Relaxed surfaces of LuCuSe2 (C2/m)

Miller indices refer to the conventional cell with roughly a = 14.5 Å, b = 4.0 Å, c = 6.9 Å, beta = 117.5°. A slab's termination, or an adsorbate's site, needn't be the most stable one. Unless it was free, the lattice is the bulk crystal's, which may come from another functional.

A (100) slab (4 Cu, 4 Lu and 8 Se atoms), relaxed in r2SCAN:
16
Lattice="4.0035 0 0 0 6.9223 0 0 0 26.4671" pbc="T T F"
Cu 0 2.515 8.115
Se 2.002 1.284 8.316
Se 0 4.844 8.423
Lu 2.002 3.678 9.993
Lu 0 0.181 10.063
Se 0 2.51 11.637
Se 2.002 5.955 11.615
Cu 2.002 1.365 12.404
Cu 2.002 6.091 14.063
Se 0 4.946 14.831
Se 2.002 1.5 14.852
Lu 0 0.353 16.404
Lu 2.002 3.777 16.474
Se 0 2.611 18.044
Se 2.002 6.172 18.151
Cu 0 4.94 18.352

A (001) slab (6 Cu, 6 Lu and 12 Se atoms), relaxed in r2SCAN:
24
Lattice="4.0035 0 0 2.0017 7.2222 0 0 0 31.225" pbc="T T F"
Se 2.002 4.121 7.593
Se 4.003 0.686 8.163
Lu 4.003 5.874 8.199
Cu 2.002 1.993 8.808
Cu 2.002 4.366 10.02
Se 4.003 5.598 10.865
Lu 4.003 0.398 10.955
Se 2.002 2.287 11.305
Se 4.003 0.053 13.764
Lu 2.002 1.965 14.127
Se 4.003 3.941 14.334
Cu 2.002 5.173 15.007
Cu 4.003 0.364 16.218
Se 2.002 1.596 16.891
Lu 4.003 3.571 17.099
Se 2.002 5.484 17.461
Se 4.003 3.249 19.92
Lu 2.002 5.138 20.27
Se 4.003 7.161 20.36
Cu 4.003 1.171 21.205
Cu 4.003 3.544 22.417
Lu 4.003 6.884 23.026
Se 2.002 4.851 23.062
Se 4.003 1.415 23.632

A (201) slab (6 Cu, 6 Lu and 12 Se atoms), relaxed in r2SCAN:
24
Lattice="4.0035 0 0 2.0017 12.0893 0 0 0 26.0589" pbc="T T F"
Se 4.003 3.042 7.589
Cu 2.002 4.23 8.064
Lu 2.002 1.283 8.736
Se 2.002 11.581 9.082
Se 2.002 6.065 9.531
Lu 4.003 4.292 10.303
Cu 4.003 0.948 11.054
Se 2.002 2.417 11.16
Cu 2.002 10.393 11.215
Se 4.003 8.999 11.336
Lu 2.002 7.191 12.136
Se 4.003 5.369 12.84
Se 2.002 11.888 13.219
Lu 4.003 10.066 13.923
Se 2.002 8.258 14.723
Cu 4.003 6.864 14.844
Se 2.002 2.751 14.899
Cu 4.003 4.22 15.005
Lu 4.003 0.875 15.756
Se 4.003 11.192 16.528
Se 4.003 5.676 16.977
Lu 2.002 3.885 17.323
Cu 2.002 0.937 17.995
Se 4.003 2.126 18.47

A (101) slab (10 Cu, 10 Lu and 20 Se atoms), relaxed in r2SCAN:
40
Lattice="4.0035 0 0 0 18.6736 0 0 0 27.9408" pbc="T T F"
Se 0 2.221 7.547
Cu 2.002 3.297 8.246
Lu 2.002 0.276 8.334
Se 0 17.122 8.328
Se 2.002 4.817 10.035
Se 2.002 14.106 9.993
Cu 0 15.535 10.195
Lu 0 2.932 10.456
Cu 0 18.173 10.541
Se 2.002 10.351 10.673
Lu 0 12.196 10.684
Se 2.002 0.922 10.929
Se 0 7.353 12.381
Se 0 16.636 12.442
Cu 2.002 8.749 12.513
Lu 2.002 14.737 12.731
Lu 2.002 5.425 12.814
Cu 2.002 11.362 12.897
Se 0 3.499 13.15
Se 0 12.8 13.297
Se 2.002 0.514 14.643
Se 2.002 9.814 14.791
Cu 0 1.952 15.044
Lu 0 7.889 15.126
Lu 0 17.251 15.209
Cu 0 4.565 15.428
Se 2.002 15.351 15.498
Se 2.002 5.96 15.56
Se 0 12.391 17.012
Lu 2.002 1.118 17.256
Se 0 2.963 17.268
Cu 2.002 13.814 17.4
Lu 2.002 10.382 17.485
Cu 2.002 16.452 17.745
Se 0 8.496 17.906
Se 0 17.881 17.948
Lu 0 13.038 19.606
Se 2.002 14.865 19.613
Cu 0 10.017 19.695
Se 2.002 11.093 20.394
